Relaxed surfaces of Zr5N2 (C2/c)

Miller indices refer to the conventional cell with roughly a = 14.5 Å, b = 5.6 Å, c = 6.3 Å, beta = 104.3°. A slab's termination, or an adsorbate's site, needn't be the most stable one. Unless it was free, the lattice is the bulk crystal's, which may come from another functional.

A (100) slab (8 N and 20 Zr atoms), relaxed in r2SCAN with the first 10 atoms held:
28
Lattice="5.5279 0 0 0 6.2429 0 0 0 27.6179" pbc="T T F"
Zr 5.174 1.869 11.637
Zr 0.354 4.991 11.637
Zr 2.323 2.918 13.085
Zr 3.205 6.039 13.085
Zr 0.354 0.845 14.533
Zr 5.174 3.967 14.533
N 1.408 2.719 15.194
N 4.12 5.84 15.194
Zr 3.139 1.481 15.961
Zr 2.389 4.603 15.961
Zr 3.106 2.53 7.649
Zr 2.422 5.651 7.649
N 1.386 1.297 8.164
N 4.142 4.419 8.164
Zr 5.105 0.139 8.922
Zr 0.423 3.261 8.922
Zr 2.381 1.183 10.278
Zr 3.147 4.304 10.278
N 1.392 3.102 10.981
N 4.136 6.223 10.981
Zr 0.375 2.598 17.236
Zr 5.153 5.72 17.236
N 4.158 1.347 18.013
N 1.37 4.469 18.013
Zr 2.401 0.079 18.694
Zr 3.127 3.2 18.694
Zr 5.235 1.224 19.887
Zr 0.293 4.346 19.887

A (100) slab (8 N and 20 Zr atoms), relaxed in r2SCAN:
28
Lattice="5.5279 0 0 0 6.2429 0 0 0 27.7848" pbc="T T F"
Zr 0.342 2.581 7.769
Zr 5.186 5.703 7.769
N 4.169 1.342 8.243
N 1.359 4.464 8.243
Zr 2.359 0.191 8.839
Zr 3.169 3.313 8.839
Zr 5.096 1.166 10.43
Zr 0.432 4.288 10.43
Zr 2.402 2.208 11.798
Zr 3.126 5.33 11.798
N 4.154 0.966 12.487
N 1.374 4.087 12.487
Zr 5.162 2.833 13.254
Zr 0.366 5.954 13.254
Zr 3.13 0.832 14.531
Zr 2.398 3.953 14.531
N 4.138 2.699 15.298
N 1.39 5.82 15.298
Zr 0.362 1.456 15.987
Zr 5.166 4.578 15.987
Zr 3.196 2.498 17.355
Zr 2.332 5.62 17.355
Zr 5.123 0.352 18.946
Zr 0.405 3.473 18.946
N 4.123 2.323 19.541
N 1.405 5.444 19.541
Zr 2.422 1.083 20.016
Zr 3.106 4.205 20.016

A (510) slab (20 N and 50 Zr atoms), relaxed in r2SCAN:
70
Lattice="6.2429 0 0 -1.7642 15.5064 0 0 0 27.5576" pbc="T T F"
N 1.423 1.68 8.598
Zr 0.423 3.597 8.568
Zr 5.743 0.572 8.71
Zr 2.223 9.82 8.718
N 4.075 11.053 8.703
Zr 1.143 6.858 8.81
Zr 2.974 12.959 8.751
N 4.815 4.318 8.947
Zr 3.407 2.785 8.963
Zr -0.892 9.253 8.998
Zr 0.852 15.396 9.031
Zr 4.211 6.267 9.077
Zr -0.25 12.214 9.077
N 2.76 14.784 10.009
N 0.968 8.605 10.089
Zr -1.56 14.191 11.026
Zr 1.195 1.897 11.062
Zr 2.126 4.948 11.101
Zr 3.954 11.081 11.108
Zr 2.852 8.044 11.221
Zr 5.352 4.282 11.321
N 4.081 6.137 11.267
N -0.362 12.289 11.286
Zr 0.832 10.384 11.447
Zr 1.545 13.479 11.387
Zr 4.297 1.032 11.47
Zr -0.267 7.385 11.548
N 0.939 3.638 12.516
N 2.724 9.875 12.579
Zr -0.6 12.451 13.536
Zr 2.849 3.105 13.635
Zr 3.954 6.117 13.569
Zr 4.624 9.254 13.608
Zr 0.411 15.494 13.604
N 4.073 1.216 13.729
N -0.409 7.343 13.829
Zr 0.816 5.454 13.923
Zr 5.953 2.442 13.989
Zr 1.489 8.572 13.953
Zr 2.501 11.615 14.021
Zr 3.519 14.811 13.95
N 2.725 4.922 15.042
N -0.824 14.191 14.978
Zr 3.931 1.175 16.009
Zr -0.632 7.527 16.088
Zr 1.069 13.682 16.111
Zr 4.556 4.277 16.237
Zr 0.355 10.587 16.171
Zr 0.812 0.515 16.337
N 5.826 2.422 16.29
N 2.263 11.776 16.272
Zr 4.19 12.985 16.449
Zr 1.538 3.612 16.456
Zr 2.47 6.663 16.496
Zr 3.46 9.875 16.532
N -0.859 9.281 17.548
N 0.932 15.461 17.469
Zr 5.697 2.292 18.48
Zr 1.049 8.669 18.527
Zr 2.15 11.852 18.481
N 5.092 4.241 18.61
Zr 0.258 5.774 18.595
Zr 2.792 14.812 18.559
Zr 2.522 1.701 18.748
Zr 4.164 7.987 18.848
Zr -1.074 11.107 18.806
Zr -0.322 14.246 18.839
N 4.068 13.012 18.854
Zr 3.242 4.962 18.99
N 2.242 6.879 18.96

A (112) slab (20 N and 50 Zr atoms), relaxed in r2SCAN:
70
Lattice="7.7598 0 0 -2.5186 12.4444 0 0 0 27.5721" pbc="T T F"
N 1.574 4.917 8.523
N 1.547 0.756 8.604
N 5.231 5.812 8.636
Zr 3.078 6.225 8.632
Zr 7.109 1.123 8.67
Zr 0.855 8.681 8.669
Zr 5 3.595 8.798
Zr -1.176 11.05 8.758
Zr 1.869 2.918 8.934
Zr 3.84 0.589 9.046
Zr -0.349 5.511 9.049
Zr 5.626 8.013 9.008
Zr 3.441 10.433 9.099
N 5.492 1.821 10.006
N -0.654 9.352 10.071
Zr 1.38 0.743 11.041
Zr 7.024 3.106 11.13
Zr 5.109 5.742 11.083
Zr 0.985 10.612 11.064
N -0.339 5.327 11.233
Zr 2.999 8.113 11.186
N 3.285 10.35 11.284
Zr 6.092 0.143 11.407
Zr 1.929 5.133 11.414
Zr -0.151 7.592 11.367
Zr 5.52 10.002 11.524
Zr 3.974 2.495 11.557
N 3.516 6.359 12.537
N -0.127 1.431 12.559
Zr -0.579 5.29 13.491
Zr 1.516 2.676 13.553
Zr 3.141 10.251 13.553
Zr 3.533 0.199 13.724
Zr 5.067 7.631 13.676
N 3.779 2.438 13.803
N 5.397 9.868 13.769
Zr -2.116 12.107 13.848
Zr 4.109 4.674 13.896
Zr 6.035 2.055 14.019
Zr -0.099 9.63 14.019
Zr 1.995 7.016 14.081
N 5.661 5.946 15.035
N 1.544 10.875 15.013
Zr 3.656 2.304 16.048
Zr 5.202 9.811 16.015
Zr 1.568 4.714 16.205
Zr -0.513 7.173 16.158
Zr 3.085 12.163 16.166
N 5.891 1.955 16.288
N 1.755 6.979 16.339
Zr 6.178 4.193 16.386
Zr 2.153 9.2 16.442
Zr 0.431 1.694 16.508
Zr 4.067 6.564 16.489
Zr 0.037 11.563 16.531
N 2.07 2.954 17.501
N 3.684 10.484 17.566
Zr 5.736 1.872 18.473
Zr 1.765 6.795 18.523
Zr 5.337 11.717 18.526
Zr 3.551 4.293 18.565
Zr -0.453 9.388 18.638
Zr 2.592 1.256 18.814
Zr 4.177 8.711 18.774
Zr 0.562 3.624 18.903
Zr 6.098 6.08 18.94
N 3.945 6.494 18.936
Zr 2.067 11.183 18.902
N -0.157 7.389 19.049
N -0.131 11.55 18.968

A (11-1) slab (12 N and 30 Zr atoms), relaxed in r2SCAN:
42
Lattice="7.7598 0 0 3.3883 7.6191 0 0 0 26.8004" pbc="T T F"
Zr 7.898 3.48 7.713
Zr 5.352 1.516 7.949
Zr 2.294 1.108 8.533
Zr 3.2 6.787 8.699
N 5.386 6.511 8.819
N 3.827 2.713 8.889
Zr 7.679 6.403 9.241
Zr 5.355 4.321 9.294
N 5.91 0.323 9.646
N 7.604 4.155 9.681
Zr 2.189 3.961 9.877
Zr 7.453 1.93 10.189
Zr 4.381 1.598 10.833
Zr 5.231 6.934 11.097
Zr 9.841 6.882 11.609
Zr 7.323 4.615 11.889
Zr 4.257 4.297 12.563
Zr 1.78 2.285 12.718
N 4.047 2.079 12.987
N 5.771 5.904 13.015
Zr 6.31 1.93 13.362
Zr 7.357 7.475 13.438
N 7.896 3.501 13.785
N 9.62 7.326 13.813
Zr 4.127 7.12 14.083
Zr 9.41 5.108 14.237
Zr 6.344 4.79 14.912
Zr 3.825 2.523 15.191
Zr 8.435 2.471 15.703
Zr 5.897 0.188 15.968
Zr 6.214 7.475 16.611
Zr 3.718 5.445 16.923
N 6.063 5.25 17.119
N 4.368 1.463 17.155
Zr 8.312 5.084 17.506
Zr 5.988 3.002 17.56
N 9.84 6.692 17.911
N 8.281 2.894 17.982
Zr 2.707 2.619 18.101
Zr 7.984 0.678 18.268
Zr 4.927 0.27 18.852
Zr 5.769 5.925 19.088

A (110) slab (8 N and 20 Zr atoms), relaxed in r2SCAN:
28
Lattice="6.2429 0 0 -1.7642 7.5566 0 0 0 24.4682" pbc="T T F"
Zr 0.315 3.167 7.722
N 0.284 5.305 7.687
Zr -0.283 7.334 7.659
Zr 3.274 2.531 8.603
Zr 2.159 5.496 8.688
N 1.314 1.542 8.985
Zr -1.065 5.093 9.558
Zr 5.595 0.569 9.761
N 3.179 4.105 10.123
Zr 2.513 0.26 10.573
Zr 1.192 3.079 10.786
Zr 4.307 2.759 11.61
N 4.468 0.464 11.722
Zr 2.924 5.75 11.693
N 0.011 3.049 12.746
Zr -0.21 5.319 12.776
Zr 0.172 0.753 12.858
Zr 3.286 0.434 13.683
Zr 1.966 3.252 13.895
N -0.464 6.965 14.345
Zr 5.127 2.943 14.707
Zr 3.78 5.976 14.91
N 3.165 1.971 15.484
Zr 0.555 5.573 15.78
Zr 1.205 0.982 15.865
Zr 4.164 0.346 16.746
Zr 2.997 3.735 16.809
N 2.43 5.764 16.782

A (001) slab (8 N and 20 Zr atoms), relaxed in r2SCAN:
28
Lattice="5.5279 0 0 2.764 7.2509 0 0 0 26.8221" pbc="T T F"
Zr 3.15 1.532 7.971
Zr 2.427 4.471 8.408
N 1.383 2.497 8.574
Zr 0.614 0.354 8.997
N 4.131 5.493 9.209
Zr 5.097 3.421 9.549
Zr 5.969 6.399 10.084
Zr 2.357 2.309 10.721
Zr 3.157 5.256 11.284
N 4.183 3.228 11.609
Zr 5.009 1.112 11.873
N 6.906 6.274 12.189
Zr 5.933 4.244 12.587
Zr 5.133 7.226 13.165
Zr 3.159 3.063 13.657
Zr 2.359 6.045 14.235
N 6.914 4.015 14.633
Zr 6.047 1.926 14.949
N 4.108 7.061 15.213
Zr 5.135 5.033 15.538
Zr 3.171 0.729 16.101
Zr 2.323 3.89 16.738
Zr 3.194 6.868 17.273
N 4.16 4.796 17.613
Zr 4.914 2.684 17.825
N 4.145 0.541 18.248
Zr 5.865 5.818 18.414
Zr 2.378 1.506 18.851

A (21-1) slab (24 N and 60 Zr atoms), relaxed in r2SCAN:
84
Lattice="8.3386 0 0 -1.6324 15.268 0 0 0 25.2282" pbc="T T F"
N 1.094 0.419 7.686
Zr 1.427 5.773 7.717
Zr 2.741 8.82 7.73
Zr 4.106 12 7.739
N 6.417 12.708 7.715
Zr 5.586 14.889 7.712
Zr 0.288 2.495 7.757
N 5.245 0.482 7.995
Zr 0.07 13.628 8.004
Zr 3.203 1.244 8.069
N 2.106 12.701 8.129
Zr 4.455 4.506 8.245
Zr 6.954 10.636 8.219
Zr 5.729 7.469 8.261
Zr 5.966 1.938 9.443
Zr 2.943 14.241 9.442
Zr 7.395 5.084 9.493
Zr 0.31 8.061 9.538
Zr 1.589 11.116 9.479
N 6.575 8.927 9.622
N 5.269 5.911 9.694
N 1.141 5.906 9.799
N 2.383 8.956 9.792
Zr 1.911 3.713 10.037
Zr 3.182 6.787 10.024
Zr 4.498 9.794 9.951
Zr 0.719 0.619 10.092
Zr 6.073 12.989 10.06
Zr 4.869 4.295 11.291
Zr 6.044 7.368 11.3
Zr -1.033 10.342 11.304
Zr 3.545 1.238 11.469
Zr 0.564 13.576 11.533
N 1.487 2.114 11.622
N 5.612 2.165 11.686
N 2.676 14.367 11.693
N 6.801 14.354 11.69
Zr 6.382 0.006 11.888
Zr 7.727 2.946 11.862
Zr 0.824 6.116 11.973
Zr 2.13 9.083 12.002
Zr 3.408 12.205 11.986
Zr 0.898 0.575 13.227
Zr 6.326 12.721 13.242
Zr 2.204 3.542 13.255
Zr 4.984 9.652 13.341
Zr 3.639 6.711 13.366
N 5.755 7.492 13.543
N 2.933 10.571 13.539
N 7.058 10.559 13.535
N 1.541 7.544 13.606
Zr 0.832 11.35 13.695
Zr -0.517 8.42 13.759
Zr 5.322 2.29 13.928
Zr 6.497 5.363 13.938
Zr 2.429 14.584 13.924
Zr 2.308 9.039 15.137
Zr -0.155 2.871 15.204
Zr 1.117 5.945 15.191
Zr 3.661 11.937 15.168
Zr 5.236 15.131 15.278
N 0.645 0.701 15.436
N 1.886 3.752 15.429
N 6.098 3.747 15.534
N 4.791 0.731 15.606
Zr 2.718 1.596 15.69
Zr 3.971 4.574 15.735
Zr -0.194 13.81 15.749
Zr 5.4 7.72 15.785
Zr 6.791 10.685 15.786
Zr 5.637 2.189 16.967
Zr 6.912 5.151 16.983
Zr 2.78 14.289 17.009
N -0.711 12.224 17.099
Zr -0.175 8.413 17.159
N 6.122 9.176 17.233
Zr 1.326 11.298 17.224
Zr 0.287 0.838 17.498
Zr 1.601 3.884 17.511
Zr 2.74 7.163 17.471
N 1.934 9.238 17.542
Zr 4.148 10.037 17.517
N 3.317 12.217 17.513
Zr 5.628 12.926 17.489

A (310) slab (12 N and 30 Zr atoms), relaxed in r2SCAN:
42
Lattice="6.2429 0 0 -1.7642 10.8728 0 0 0 25.4011" pbc="T T F"
Zr 4.724 9.021 7.649
N -0.47 7.052 8.018
Zr 1.444 8.134 8.106
Zr 3.901 5.908 8.257
N 0.147 0.101 8.541
Zr 0.787 5.29 8.704
Zr 2.908 2.939 9.009
Zr -0.188 2.091 9.381
Zr 0.179 10.577 9.58
N 2.705 4.908 9.864
Zr 3.243 10.008 10.001
N 1.36 8.774 10.203
Zr -0.571 7.584 10.339
Zr 2.556 6.957 10.822
Zr 4.635 4.609 11.064
N -0.398 2.778 11.569
Zr 1.488 4.023 11.579
Zr 3.928 1.592 11.707
N 4.467 6.705 12.023
Zr 0.824 0.991 12.238
Zr 1.18 9.451 12.375
Zr 4.249 8.746 13.027
Zr 0.126 6.333 13.163
N 2.726 0.619 13.378
Zr 3.265 5.732 13.695
Zr 5.705 3.301 13.822
N 1.348 4.546 13.832
Zr 2.558 2.715 14.337
Zr 4.637 0.367 14.579
Zr -0.243 10.613 15.062
N 4.069 9.423 15.198
Zr 2.185 8.189 15.4
N 4.488 2.416 15.537
Zr -0.993 7.62 15.821
Zr 1.138 5.233 16.02
Zr 4.285 4.385 16.392
Zr 0.163 2.034 16.697
N 0.803 7.223 16.86
Zr 3.292 1.416 17.144
Zr 3.985 10.062 17.295
N 1.42 0.272 17.383
Zr 0.705 9.176 17.753

A (71-1) slab (24 N and 60 Zr atoms), relaxed in r2SCAN:
84
Lattice="8.3386 0 0 2.53 15.0588 0 0 0 25.5458" pbc="T T F"
Zr 2.172 3.278 7.615
Zr 7.966 9.344 7.63
Zr 3.68 0.688 7.728
Zr 1.197 6.692 7.826
Zr 7.193 12.4 7.835
N 4.396 2.689 7.883
N 1.908 8.716 7.915
N 8.602 2.573 8.093
N 6.074 8.633 8.148
Zr 6.547 2.012 8.189
Zr 5.041 4.683 8.349
Zr 2.422 10.823 8.284
Zr 4.013 7.961 8.456
Zr 9.798 13.879 8.489
Zr 8.179 4.264 9.428
Zr 4.451 13.074 9.413
Zr 6.853 7.169 9.531
Zr 0.988 1.124 9.57
Zr 5.758 10.232 9.636
N 4.793 6.374 9.807
N 8.951 6.364 9.876
N 6.529 12.316 9.901
N 2.342 12.364 9.854
Zr 2.718 5.575 10.136
Zr 3.823 2.443 10.22
Zr 9.66 8.516 10.212
Zr 7.247 14.434 10.185
Zr 8.615 11.567 10.394
Zr 6.684 1.65 11.375
Zr 3.127 10.809 11.352
Zr 5.571 4.861 11.457
Zr 4.472 7.903 11.494
Zr 10.562 13.862 11.554
N 0.429 0.926 11.779
N 4.586 0.976 11.789
N 5.189 10.028 11.857
N 9.413 9.994 11.867
Zr 1.143 3.048 12.109
Zr 8.542 6.084 12.082
Zr 5.934 12.154 12.074
Zr 7.295 9.258 12.204
Zr 2.497 0.189 12.276
Zr 3.062 5.38 13.342
Zr 7.86 14.449 13.27
Zr 9.214 11.59 13.436
Zr 4.423 2.484 13.472
Zr 1.815 8.554 13.464
N 0.944 4.644 13.679
N 5.168 4.611 13.688
N 5.771 13.662 13.757
N 9.928 13.713 13.767
Zr 8.133 0.776 13.992
Zr 5.885 6.735 14.052
Zr 4.786 9.777 14.089
Zr 7.231 3.829 14.194
Zr 3.673 12.989 14.17
Zr 1.742 3.071 15.151
Zr 9.035 6.122 15.334
Zr 6.534 12.195 15.326
Zr 3.11 0.204 15.361
Zr 7.639 9.064 15.409
N 3.828 2.322 15.645
N 8.015 2.274 15.692
N 1.406 8.275 15.67
N 5.564 8.264 15.739
Zr 4.599 4.407 15.91
Zr 3.504 7.469 16.014
Zr 9.37 13.514 15.975
Zr 5.906 1.564 16.133
Zr 2.178 10.374 16.118
Zr 0.56 0.759 17.057
Zr 6.345 6.677 17.09
Zr 5.316 9.956 17.197
Zr 7.935 3.815 17.262
N 4.283 6.005 17.398
Zr 3.811 12.626 17.357
N 10.093 12.065 17.453
N 8.449 5.922 17.631
Zr 3.165 2.238 17.711
Zr 9.16 7.946 17.72
N 5.962 11.949 17.663
Zr 6.677 13.95 17.818
Zr 2.391 5.294 17.916
Zr 8.186 11.361 17.93

A (31-1) slab (16 N and 40 Zr atoms), relaxed in r2SCAN:
56
Lattice="8.3386 0 0 1.5208 8.6515 0 0 0 28.1496" pbc="T T F"
Zr 8.542 1.603 7.695
Zr 8.804 7.404 8.221
Zr 4.195 5.358 8.283
N 5.039 3.379 8.637
N 0.871 3.334 8.694
Zr 7.113 4.142 8.697
Zr 2.964 2.513 8.853
N 3.831 0.474 9.349
Zr 5.804 1.352 9.295
Zr 3.344 8.327 9.337
N 7.965 0.417 9.397
Zr 1.561 5.104 9.859
Zr 6.121 7.001 10.07
Zr 8.639 2.162 10.634
Zr 4.845 3.999 10.908
Zr 8.986 7.858 11.231
Zr 3.548 1.135 11.524
N 1.405 5.821 12.03
N 5.616 5.788 12.023
Zr 3.506 6.596 11.981
Zr 7.667 4.894 12.098
Zr 6.355 2.021 12.743
Zr 2.172 3.753 12.69
N 4.25 2.843 12.786
N 8.456 2.835 12.75
Zr 6.297 7.516 13.274
Zr 0.878 0.79 13.504
Zr 4.997 4.637 13.945
Zr 1.197 6.425 14.205
Zr 3.796 1.62 14.645
Zr 8.237 3.545 14.875
Zr 6.658 0.389 15.407
N 1.945 8.218 15.364
N 6.077 8.226 15.399
Zr 4.022 7.309 15.46
N 4.789 5.24 16.12
N 8.917 5.274 16.126
Zr 6.866 6.167 16.052
Zr 2.688 4.466 16.168
Zr 1.126 1.275 16.625
Zr 5.547 3.203 16.918
Zr 1.349 7.063 17.241
Zr 4.373 0.248 17.516
Zr 8.412 4.061 18.079
Zr 4.634 5.958 18.29
N 0.843 1.936 18.8
N 5.047 1.993 18.753
Zr 2.851 2.734 18.813
Zr 7.208 1.059 18.854
Zr 3.23 8.548 19.296
Zr 7.42 6.92 19.453
N 5.324 7.727 19.456
N 9.494 7.683 19.512
Zr 5.729 3.658 19.929
Zr 2 5.704 19.866
Zr 4.47 0.808 20.455

A (201) slab (12 N and 30 Zr atoms), relaxed in r2SCAN:
42
Lattice="5.5279 0 0 2.764 10.6573 0 0 0 26.9941" pbc="T T F"
Zr 2.517 9 7.72
N 4.295 10.118 7.884
Zr 2.984 0.953 8.081
Zr 5.276 3.38 8.515
Zr 2.972 6.055 8.741
N 6.933 7.468 8.908
Zr 5.175 8.75 9.278
Zr 0.353 0.515 9.627
N 4.142 1.975 9.722
Zr 2.337 3.32 10.113
Zr 5.977 5.837 10.388
Zr 2.46 8.382 10.745
N 4.225 9.727 11.06
Zr 3.168 0.511 11.249
Zr 5.134 2.897 11.623
N 1.332 4.321 11.868
Zr 3.104 5.674 12.14
Zr 5.092 8.178 12.502
Zr 0.37 0.088 12.769
N 4.119 1.443 13.091
Zr 2.386 2.87 13.305
Zr 5.906 5.235 13.689
N 4.173 6.662 13.903
Zr 2.394 8.016 14.225
Zr 5.964 10.584 14.492
Zr 5.188 2.431 14.854
N 1.432 3.783 15.126
Zr 3.157 5.208 15.371
Zr 5.124 7.594 15.745
N 6.831 9.035 15.934
Zr 3.068 10.38 16.249
Zr 2.315 2.268 16.606
Zr 5.955 4.785 16.881
N 4.15 6.13 17.272
Zr 2.411 7.59 17.368
Zr 5.881 10.012 17.716
N 1.359 0.637 18.086
Zr 5.32 2.05 18.253
Zr 3.016 4.724 18.479
Zr 5.308 7.152 18.913
N 6.761 8.644 19.11
Zr 3.01 9.762 19.274

A (331) slab (28 N and 70 Zr atoms), relaxed in r2SCAN:
98
Lattice="7.7598 0 0 2.2891 19.3928 0 0 0 24.9768" pbc="T T F"
Zr 3.319 2.571 7.64
Zr 2.424 9.919 7.631
Zr 6.149 10.661 7.626
Zr 2.389 6.601 7.733
Zr 6.05 14.089 7.733
Zr 1.859 14.553 7.72
Zr 9.847 18.044 7.707
Zr 6.516 2.722 7.773
Zr 6.751 6.169 7.752
N 8.137 10.306 7.812
Zr 5.302 18.267 7.77
N 7.033 0.667 7.905
N 2.776 4.539 7.871
N 3.922 14.18 7.875
N 2.456 8.394 9.098
N 7.837 14.256 9.078
N 6.703 4.543 9.171
Zr 4.467 4.893 9.25
Zr 8.408 12.086 9.207
Zr 3.73 12.496 9.183
Zr 4.097 15.928 9.241
N 3.62 18.175 9.204
Zr 5.355 0.277 9.26
Zr 0.926 1.018 9.293
Zr 1.129 4.159 9.264
Zr 4.794 8.128 9.272
Zr 7.937 8.687 9.28
Zr 7.354 16.51 9.3
Zr 2.662 10.039 10.773
Zr 6.318 13.823 10.846
Zr 5.277 18.393 10.826
Zr 3.311 2.302 10.947
N 1.056 2.625 10.876
Zr 6.548 3 10.905
Zr 6.932 6.19 10.855
Zr 2.272 6.9 10.863
N 6.378 8.376 10.883
Zr 5.9 10.593 10.926
N 2.175 12.265 10.851
Zr 9.369 14.487 10.93
Zr 9.792 17.739 10.891
N 7.521 18.105 10.911
Zr 1.249 4.26 12.412
Zr 3.832 12.578 12.38
Zr 5.508 0.379 12.461
Zr 0.838 1.062 12.501
N 4.943 2.58 12.486
N 8.491 6.461 12.491
Zr 4.836 7.978 12.475
Zr 7.927 8.661 12.515
Zr 8.341 11.878 12.451
N 6.095 12.264 12.485
N 9.629 16.17 12.492
Zr 7.382 16.556 12.526
Zr 4.426 4.781 12.565
Zr 4.131 15.855 12.597
Zr 2.364 6.739 14.03
Zr 6.355 13.946 14.047
N 7.057 0.665 14.094
Zr 3.402 2.141 14.114
Zr 6.502 2.851 14.122
Zr 6.886 6.04 14.072
N 4.619 6.416 14.101
N 8.203 10.329 14.066
Zr 5.932 10.695 14.086
Zr 9.406 14.611 14.131
N 5.789 16.169 14.126
Zr 9.824 17.841 14.051
Zr 2.687 10.041 14.151
Zr 5.302 18.394 14.204
Zr 5.498 0.354 15.697
Zr 0.881 0.913 15.705
Zr 1.208 4.147 15.727
Zr 4.545 4.881 15.713
Zr 4.749 8.023 15.683
Zr 8.079 8.764 15.717
Zr 8.369 11.923 15.677
Zr 3.866 12.506 15.736
N 6.732 4.498 15.806
N 4.344 10.258 15.772
Zr 4.234 15.938 15.793
Zr 7.315 16.347 15.77
N 3.218 0.647 15.879
N 7.887 14.178 15.898
N 2.899 4.501 17.105
N 6.401 8.374 17.072
N 4.042 14.254 17.101
Zr 3.285 2.44 17.244
Zr 6.684 2.872 17.225
Zr 6.918 6.319 17.203
Zr 2.661 10.167 17.207
Zr 1.913 14.345 17.244
N 7.586 18.127 17.165
Zr 2.355 6.469 17.337
Zr 5.877 10.39 17.269
Zr 6.104 13.88 17.257
Zr 5.54 18.515 17.346
Zr 9.575 17.773 17.351

A (010) slab (16 N and 40 Zr atoms), relaxed in r2SCAN:
56
Lattice="6.2429 0 0 2.7144 14.0659 0 0 0 26.1072" pbc="T T F"
Zr 5.386 1.474 8.399
Zr 1.087 4.396 8.408
Zr 4.749 9.67 8.408
Zr 6.693 12.592 8.399
N 0.901 2.394 8.61
N 4.935 11.671 8.61
Zr 2.918 7.033 8.661
Zr 2.516 1.377 9.392
Zr 4.206 4.188 9.402
Zr 7.873 9.878 9.402
Zr 3.32 12.689 9.392
Zr 6.039 7.033 9.466
N 4.487 2.104 10.242
N 6.223 4.89 10.172
N 5.856 9.176 10.172
N 7.592 11.962 10.242
Zr 6.48 2.798 11.13
Zr 5.599 11.268 11.13
Zr 4.682 0 11.156
Zr 1.944 5.552 11.253
Zr 3.892 8.514 11.253
Zr 3.34 2.833 12.132
Zr 5.048 5.536 12.059
Zr 7.03 8.53 12.059
Zr 2.496 11.233 12.132
Zr 1.561 0 12.207
N 1.349 2.13 13
N 4.487 11.936 13
N 3.129 4.903 13.107
N 2.706 9.163 13.107
Zr 2.918 7.033 13.9
Zr 5.673 1.497 14.048
Zr 1.138 4.2 13.975
Zr 4.698 9.866 13.975
Zr 6.405 12.569 14.048
Zr 2.535 1.481 14.854
Zr 3.301 12.585 14.854
Zr 4.242 4.235 14.977
Zr 6.039 7.033 14.951
Zr 7.837 9.831 14.977
N 4.499 2.143 15.935
N 6.235 4.929 15.865
N 5.844 9.137 15.865
N 7.58 11.923 15.935
Zr 4.682 0 16.641
Zr 6.516 2.845 16.705
Zr 1.963 5.656 16.715
Zr 3.873 8.41 16.715
Zr 5.563 11.221 16.705
Zr 1.561 0 17.446
N 3.577 4.639 17.497
N 2.258 9.427 17.497
Zr 3.392 2.637 17.699
Zr 5.336 5.559 17.708
Zr 6.743 8.507 17.708
Zr 2.444 11.429 17.699

A (111) slab (12 N and 30 Zr atoms), relaxed in r2SCAN:
42
Lattice="7.7598 0 0 -0.5496 8.3204 0 0 0 25.5835" pbc="T T F"
Zr 0.895 4.198 7.618
Zr 5.301 3.814 7.794
N 0.998 6.321 8.127
Zr 6.555 6.62 8.26
N 1.374 2.343 8.525
Zr 3.256 6.131 8.505
Zr 1.75 0.25 8.845
Zr 4.973 0.71 9.127
N 5.238 2.891 9.739
Zr 2.963 3.209 9.681
N 4.922 7.02 9.78
Zr 7.429 2.479 9.902
Zr 0.845 5.723 10.423
Zr 5.516 5.003 10.635
Zr 6.514 7.906 11.181
Zr 3.405 7.228 11.488
Zr 5.116 2.099 11.915
N 7.392 1.683 11.98
Zr 1.894 1.377 12.144
N 7.083 5.884 12.084
Zr -0.145 3.799 12.764
Zr 2.981 4.358 12.819
Zr 0.942 6.78 13.44
N 3.513 2.273 13.499
N 3.204 6.474 13.604
Zr 5.479 6.058 13.668
Zr 7.191 0.93 14.095
Zr 4.082 0.251 14.403
Zr 5.08 3.154 14.948
Zr 1.991 2.434 15.16
Zr 3.166 5.678 15.682
N 5.673 1.137 15.803
N 5.357 5.267 15.845
Zr -0.127 4.948 15.903
Zr 5.623 7.447 16.456
Zr 1.086 7.908 16.739
Zr 7.34 2.027 17.079
N 1.462 5.814 17.058
Zr 4.04 1.537 17.323
N 1.838 1.836 17.457
Zr 5.295 4.343 17.79
Zr 1.941 3.959 17.965

A (311) slab (16 N and 40 Zr atoms), relaxed in r2SCAN:
56
Lattice="8.3386 0 0 -4.1625 10.1927 0 0 0 26.4643" pbc="T T F"
N -2.115 8.776 8.24
N 2.13 8.11 8.356
Zr 4.174 8.472 8.425
Zr 2.407 0.522 8.478
Zr 1.764 6.177 8.466
Zr 5.144 2.374 8.607
Zr -0.95 4.296 8.592
Zr -1.191 7.327 9.39
Zr 1.157 9.571 9.462
Zr -0.446 1.27 9.615
Zr 2.012 3.348 9.645
Zr 4.62 5.332 9.595
N 2.518 5.411 10.34
N 1.662 1.301 10.383
N 5.786 1.365 10.426
N -1.635 5.346 10.396
Zr 0.419 5.365 11.229
Zr 3.722 1.44 11.341
Zr 2.874 7.446 11.298
Zr -2.755 9.467 11.328
Zr 6.32 3.323 11.394
Zr -2.446 6.455 12.216
Zr 6.576 0.343 12.308
Zr 3.267 4.389 12.287
Zr 0.05 8.418 12.335
Zr 0.869 2.222 12.383
N -2.04 8.476 13.198
N 2.141 8.46 13.184
N 7.114 2.339 13.267
N 2.932 2.355 13.281
Zr 5.023 2.397 14.129
Zr 4.205 8.593 14.081
Zr 2.66 0.28 14.156
Zr -0.819 4.36 14.248
Zr 1.806 6.426 14.177
Zr -0.51 1.348 15.136
Zr -1.247 7.492 15.071
Zr 1.352 9.375 15.124
Zr 2.2 3.369 15.167
Zr 4.654 5.45 15.236
N -0.712 9.45 16.039
N 2.556 5.404 16.124
N -1.63 5.469 16.068
N 3.411 9.514 16.082
Zr 3.062 7.467 16.819
Zr -2.818 9.545 16.849
Zr 0.454 5.483 16.869
Zr 3.916 1.244 17.003
Zr 6.264 3.488 17.074
Zr -2.315 6.519 17.872
Zr -0.07 8.441 17.857
Zr 6.829 0.1 17.986
Zr 0.899 2.343 18.039
Zr 3.31 4.638 17.998
N 2.943 2.705 18.108
N 7.189 2.039 18.225
